Relaxed structures from a DFT study of gaseous FeCp(SiH3)(CO); name: carbonyl(cyclopentadienyl)(silyl)iron

They can include metastable forms and fragments. An ion may have rearranged or come apart. Learned potentials proposed many of the starting structures.

The neutral form of FeCp(SiH3)(CO) (6 C, 1 Fe, 8 H, 1 O and 1 Si atoms, triplet), relaxed in ωB97X-D3(BJ):
17
pbc="F F F"
Fe -0.262 -0.607 0.119
C 1.316 0.705 -0.384
C 0.479 1.455 0.51
C 0.433 0.772 1.738
C 1.264 -0.394 1.638
C 1.842 -0.411 0.34
H 1.576 0.99 -1.404
H -0.073 2.359 0.255
H -0.151 1.061 2.612
H 1.445 -1.114 2.436
H 2.54 -1.153 -0.047
Si -1.27 -0.297 -1.959
H -0.428 -1.012 -2.969
H -1.275 1.144 -2.352
H -2.665 -0.788 -2.158
C -1.863 -1.188 0.647
O -2.906 -1.523 0.98

The cation of FeCp(SiH3)(CO) (6 C, 1 Fe, 8 H, 1 O and 1 Si atoms, charge +1, doublet), relaxed in ωB97X-D3(BJ):
17
pbc="F F F"
Fe -0.265 -0.181 -0.53
C 1.543 0.258 0.358
C 1.323 1.159 -0.74
C 0.147 1.902 -0.46
C -0.367 1.465 0.793
C 0.509 0.466 1.322
H 2.372 -0.444 0.45
H 1.955 1.252 -1.624
H -0.315 2.647 -1.11
H -1.275 1.835 1.271
H 0.433 -0.008 2.301
Si -1.437 -1.638 0.518
H -1.916 -0.453 -0.498
H -1.774 -2.98 0.001
H -1.995 -1.417 1.868
C 0.327 -1.518 -1.632
O 0.737 -2.345 -2.287

The anion of FeCp(SiH3)(CO) (6 C, 1 Fe, 8 H, 1 O and 1 Si atoms, charge -1, doublet), relaxed in ωB97X-D3(BJ):
17
pbc="F F F"
Fe -0.548 0.139 0.104
C 1.396 0.908 -0.207
C 0.803 1.581 0.904
C 0.527 0.606 1.905
C 1.007 -0.663 1.446
C 1.511 -0.482 0.136
H 1.73 1.362 -1.141
H 0.576 2.646 0.971
H 0.055 0.798 2.869
H 0.931 -1.609 1.981
H 1.91 -1.263 -0.512
Si -1.058 -0.578 -1.992
H 0.134 -1.006 -2.833
H -1.694 0.447 -2.918
H -1.992 -1.75 -2.202
C -2.115 -0.37 0.58
O -3.17 -0.766 0.909

The neutral form of Fe(SiH3)(CO) (1 C, 1 Fe, 3 H, 1 O and 1 Si atoms, quartet), relaxed in ωB97X-D3(BJ):
7
pbc="F F F"
Fe 0.789 -0.105 -0.529
Si -1.218 0.159 0.819
H -1.135 -0.478 2.171
H -2.45 -0.43 0.205
H -1.586 1.582 1.099
C 2.33 -0.303 -1.567
O 3.269 -0.425 -2.198

The cation of Fe(SiH3)(CO) (1 C, 1 Fe, 3 H, 1 O and 1 Si atoms, charge +1, triplet), relaxed in ωB97X-D3(BJ):
7
pbc="F F F"
Fe 0.822 -0.386 0.418
Si -1.302 0.323 0.302
H -0.478 -0.309 1.546
H -2.414 -0.575 -0.054
H -1.686 1.708 0.624
C 2.162 -0.39 -0.995
O 2.895 -0.371 -1.841

The anion of Fe(SiH3)(CO) (1 C, 1 Fe, 3 H, 1 O and 1 Si atoms, charge -1, triplet), relaxed in ωB97X-D3(BJ):
7
pbc="F F F"
Fe 0.861 -0.109 -0.568
Si -1.17 0.145 0.773
H -1.193 -0.493 2.148
H -2.464 -0.402 0.205
H -1.61 1.552 1.127
C 2.3 -0.287 -1.52
O 3.278 -0.407 -2.166

The neutral form of FeCp(SiH3) (5 C, 1 Fe, 8 H and 1 Si atoms, quintet), relaxed in ωB97X-D3(BJ):
15
pbc="F F F"
Fe 0.416 -0.252 0.161
C -1.316 -0.196 -1.295
C -0.412 0.871 -1.578
C -0.411 1.752 -0.455
C -1.314 1.228 0.514
C -1.871 0.029 -0.004
H -1.547 -1.033 -1.955
H 0.161 1.001 -2.497
H 0.169 2.67 -0.36
H -1.531 1.666 1.489
H -2.589 -0.615 0.505
Si 2.232 -1.544 1.181
H 3.372 -1.818 0.25
H 2.846 -0.87 2.369
H 1.795 -2.889 1.675

The cation of FeCp(SiH3) (5 C, 1 Fe, 8 H and 1 Si atoms, charge +1, quartet), relaxed in ωB97X-D3(BJ):
15
pbc="F F F"
Fe -0.181 -1.386 0.043
C -1.321 -0.036 -1.33
C -0.013 0.421 -1.314
C 0.359 0.797 0.074
C -0.889 0.602 0.854
C -1.869 0.076 0.028
H -1.874 -0.365 -2.211
H 0.659 0.489 -2.172
H 0.941 1.722 0.231
H -0.992 0.83 1.917
H -2.895 -0.157 0.317
Si 1.781 -0.476 0.768
H 2.965 -0.357 -0.1
H 2.031 -0.148 2.182
H 1.298 -2.011 0.712

The anion of FeCp(SiH3) (5 C, 1 Fe, 8 H and 1 Si atoms, charge -1, quartet), relaxed in ωB97X-D3(BJ):
15
pbc="F F F"
Fe 0.531 -0.194 0.046
C -1.318 -0.183 -1.314
C -0.445 0.913 -1.596
C -0.444 1.773 -0.452
C -1.321 1.208 0.519
C -1.856 0.007 -0.012
H -1.55 -1.011 -1.987
H 0.076 1.094 -2.538
H 0.09 2.72 -0.358
H -1.523 1.613 1.512
H -2.535 -0.673 0.505
Si 2.201 -1.525 1.172
H 3.394 -1.999 0.359
H 2.926 -0.901 2.35
H 1.773 -2.841 1.794
